Relaxed crystal structures

NaBaAlH6 (F-43m), relaxed in r2SCAN:
{"group": "F-43m", "cell": {"a": 7.688}, "sites": [["Na", "4a", 0, 0, 0], ["Ba", "4b", 0.5, 0.5, 0.5], ["Al", "4c", 0.25, 0.25, 0.25], ["H", "24g", 0.0235, 0.25, 0.25]]}

NaBaIrH6 (F-43m), relaxed in r2SCAN:
{"group": "F-43m", "cell": {"a": 7.789}, "sites": [["Na", "4a", 0, 0, 0], ["Ba", "4b", 0.5, 0.5, 0.5], ["Ir", "4c", 0.25, 0.25, 0.25], ["H", "24g", 0.0351, 0.25, 0.25]]}

NaLaRuH6 (F-43m), relaxed in r2SCAN:
{"group": "F-43m", "cell": {"a": 7.292}, "sites": [["Na", "4a", 0, 0, 0], ["La", "4b", 0.5, 0.5, 0.5], ["Ru", "4c", 0.25, 0.25, 0.25], ["H", "24g", 0.0161, 0.25, 0.25]]}

NaThMnH6 (F-43m), relaxed in r2SCAN:
{"group": "F-43m", "cell": {"a": 6.977}, "sites": [["Na", "4a", 0, 0, 0], ["Th", "4b", 0.5, 0.5, 0.5], ["Mn", "4c", 0.25, 0.25, 0.25], ["H", "24g", 0.0136, 0.25, 0.25]]}

NaIrPbH6 (F-43m), relaxed in r2SCAN:
{"group": "F-43m", "cell": {"a": 7.43}, "sites": [["Na", "4a", 0, 0, 0], ["Pb", "4b", 0.5, 0.5, 0.5], ["Ir", "4c", 0.25, 0.25, 0.25], ["H", "24g", 0.0249, 0.25, 0.25]]}

NaIrSnH6 (F-43m), relaxed in r2SCAN:
{"group": "F-43m", "cell": {"a": 7.329}, "sites": [["Na", "4a", 0, 0, 0], ["Sn", "4b", 0.5, 0.5, 0.5], ["Ir", "4c", 0.25, 0.25, 0.25], ["H", "24g", 0.0216, 0.25, 0.25]]}

NaRhPbH6 (F-43m), relaxed in r2SCAN:
{"group": "F-43m", "cell": {"a": 7.392}, "sites": [["Na", "4a", 0, 0, 0], ["Pb", "4b", 0.5, 0.5, 0.5], ["Rh", "4c", 0.25, 0.25, 0.25], ["H", "24g", 0.0254, 0.25, 0.25]]}

NaIrCdH6 (F-43m), relaxed in r2SCAN:
{"group": "F-43m", "cell": {"a": 6.949}, "sites": [["Na", "4a", 0, 0, 0], ["Cd", "4b", 0.5, 0.5, 0.5], ["Ir", "4c", 0.25, 0.25, 0.25], ["H", "24g", 0.0112, 0.25, 0.25]]}

NaIrHgH6 (F-43m), relaxed in r2SCAN:
{"group": "F-43m", "cell": {"a": 7.003}, "sites": [["Na", "4a", 0, 0, 0], ["Hg", "4b", 0.5, 0.5, 0.5], ["Ir", "4c", 0.25, 0.25, 0.25], ["H", "24g", 0.0129, 0.25, 0.25]]}

NaZrMnH6 (P63mc), relaxed in r2SCAN:
{"group": "P6_3mc", "cell": {"a": 4.587, "c": 7.575}, "sites": [["Na", "2a", 0, 0, 0.12], ["Zr", "2b", "1/3", "2/3", 0.8794], ["Mn", "2b", "1/3", "2/3", 0.254], ["H", "6c", 0.1662, 0.8338, 0.3771], ["H", "6c", 0.4993, 0.5007, 0.1314]]}

NaZrMnH6 (P4/nmm), relaxed in r2SCAN:
{"group": "P4/nmm", "origin": 2, "cell": {"a": 4.704, "c": 6.989}, "sites": [["Na", "2a", 0.75, 0.25, 0], ["Zr", "2b", 0.75, 0.25, 0.5], ["Mn", "2c", 0.25, 0.25, 0.308], ["H", "2c", 0.25, 0.25, 0.5357], ["H", "2c", 0.25, 0.25, 0.0736], ["H", "8j", 0.4936, 0.4936, 0.2896]]}

NaZrMnH6 (P3m1), relaxed in r2SCAN:
{"group": "P3m1", "cell": {"a": 4.482, "c": 4.794}, "sites": [["Mn", "1a", 0, 0, 0], ["Na", "1b", "1/3", "2/3", 0.6317], ["Zr", "1c", "2/3", "1/3", 0.0968], ["H", "3d", 0.17, 0.83, 0.1957], ["H", "3d", 0.834, 0.166, 0.7795]]}

NaIrPbH6 (P4/nmm), relaxed in r2SCAN:
{"group": "P4/nmm", "origin": 2, "cell": {"a": 5.289, "c": 7.355}, "sites": [["Na", "2a", 0.75, 0.25, 0], ["Pb", "2b", 0.75, 0.25, 0.5], ["Ir", "2c", 0.25, 0.25, 0.2546], ["H", "2c", 0.25, 0.25, 0.4866], ["H", "2c", 0.25, 0.25, 0.0319], ["H", "8j", 0.472, 0.472, 0.2321]]}

NaIrPbH6 (P3m1), relaxed in r2SCAN:
{"group": "P3m1", "cell": {"a": 4.957, "c": 4.984}, "sites": [["Ir", "1a", 0, 0, 0], ["Na", "1b", "1/3", "2/3", 0.7796], ["Pb", "1c", "2/3", "1/3", 0.24], ["H", "3d", 0.162, 0.838, 0.1855], ["H", "3d", 0.8496, 0.1504, 0.79]]}
